Relaxed point defects in Se3Cd2Ca7S6 (P-3m1)

Each is one defect in a periodic cell, named by the atoms that it adds and removes. Nearby atoms may have rearranged, and its site needn't be the most stable one. Unless it was free, the lattice is the bulk crystal's, which may come from another functional.

One S vacancy (Ca49Cd14S41Se21), relaxed in r2SCAN+rVV10:
125
Lattice="-10.0814 3.4923 0 18.1465 3.4923 0 2.0163 3.4923 -29.5319" pbc="T T T"
Se 2.016 3.493 -29.526
Se -4.032 6.985 -29.527
Se 0.002 6.983 -29.525
Se 4.03 6.984 -29.526
Se 8.066 6.984 -29.526
Se 12.099 6.986 -29.526
Se 16.131 6.982 -29.526
Cd -2.015 5.819 -27.906
Cd 2.016 5.822 -27.907
Cd 6.05 5.82 -27.906
Cd 10.083 5.822 -27.905
Cd 14.112 5.821 -27.906
Cd 8.064 9.314 -27.905
Cd 12.099 9.316 -27.906
Se 0.002 4.662 -26.299
Se 4.03 4.66 -26.301
Se 8.068 4.655 -26.303
Se 2.016 8.147 -26.3
Se 6.045 8.149 -26.305
Se 10.083 8.154 -26.304
Se 14.114 8.151 -26.306
Ca 2.017 3.493 -24.551
Ca -4.034 6.986 -24.553
Ca 0 6.987 -24.55
Ca 4.034 6.986 -24.551
Ca 8.066 6.986 -24.553
Ca 12.099 6.984 -24.553
Ca 16.132 6.987 -24.554
S -6.05 5.824 -22.922
S -2.011 5.821 -22.923
S 6.046 5.822 -22.923
S 10.084 5.817 -22.923
S 14.112 5.817 -22.923
S 8.067 9.318 -22.923
Ca -4.032 4.657 -21.293
Ca -0.001 4.656 -21.294
Ca 4.034 4.657 -21.295
Ca 8.066 4.656 -21.293
Ca 12.098 4.658 -21.294
Ca 6.049 8.149 -21.293
Ca 10.082 8.15 -21.293
S -2.012 3.495 -19.665
S 2.017 3.497 -19.669
S 6.046 3.495 -19.665
S 0.003 6.983 -19.668
S 4.029 6.983 -19.669
S 8.066 6.985 -19.662
S 12.098 6.981 -19.665
Ca -6.049 5.82 -18.031
Ca -2.016 5.821 -18.031
Ca 2.017 5.821 -18.032
Ca 6.049 5.821 -18.031
Ca 10.082 5.821 -18.03
Ca 14.115 5.821 -18.031
Ca 18.147 5.821 -18.031
S -4.032 4.656 -16.401
S 0 4.657 -16.4
S 4.032 4.656 -16.4
S 8.065 4.656 -16.4
S 12.098 4.656 -16.4
S 6.049 8.149 -16.4
S 10.082 8.149 -16.4
Ca -2.016 3.492 -14.766
Ca 2.016 3.492 -14.766
Ca 6.049 3.492 -14.766
Ca 10.082 3.492 -14.766
Ca 4.033 6.984 -14.766
Ca 8.065 6.985 -14.767
Ca 12.098 6.984 -14.766
S 0 2.328 -13.136
S 4.033 2.328 -13.136
S -2.016 5.82 -13.136
S 2.016 5.82 -13.135
S 6.049 5.82 -13.135
S 10.081 5.82 -13.136
S 14.114 5.82 -13.136
Ca -8.065 4.656 -11.501
Ca -4.033 4.656 -11.501
Ca 0 4.656 -11.501
Ca 4.032 4.656 -11.501
Ca 8.065 4.656 -11.501
Ca 12.098 4.656 -11.501
Ca 16.13 4.656 -11.502
S -2.017 3.492 -9.871
S 2.016 3.492 -9.87
S 6.049 3.492 -9.871
S 10.081 3.492 -9.871
S 4.032 6.984 -9.871
S 8.065 6.984 -9.871
S 12.098 6.984 -9.87
Ca 0 2.328 -8.237
Ca 4.032 2.327 -8.237
Ca -2.017 5.82 -8.237
Ca 2.016 5.82 -8.237
Ca 6.048 5.82 -8.237
Ca 10.081 5.82 -8.237
Ca 14.114 5.82 -8.237
S 2.016 1.163 -6.605
S -4.033 4.656 -6.605
S -0.001 4.656 -6.605
S 4.032 4.656 -6.605
S 8.065 4.655 -6.605
S 12.097 4.656 -6.605
S 16.13 4.655 -6.605
Ca -6.05 3.492 -4.974
Ca -2.017 3.491 -4.974
Ca 2.015 3.492 -4.974
Ca 6.048 3.491 -4.974
Ca 10.081 3.491 -4.974
Ca 14.114 3.491 -4.974
Ca 8.065 6.984 -4.974
Se -4.033 2.327 -3.217
Se -0.001 2.327 -3.217
Se 4.032 2.328 -3.217
Se 8.064 2.327 -3.216
Se 2.016 5.819 -3.218
Se 6.049 5.819 -3.217
Se 10.08 5.819 -3.217
Cd -2.017 1.163 -1.62
Cd 2.016 1.163 -1.62
Cd -4.033 4.656 -1.618
Cd 0 4.656 -1.62
Cd 4.032 4.655 -1.618
Cd 8.064 4.656 -1.618
Cd 12.098 4.655 -1.618
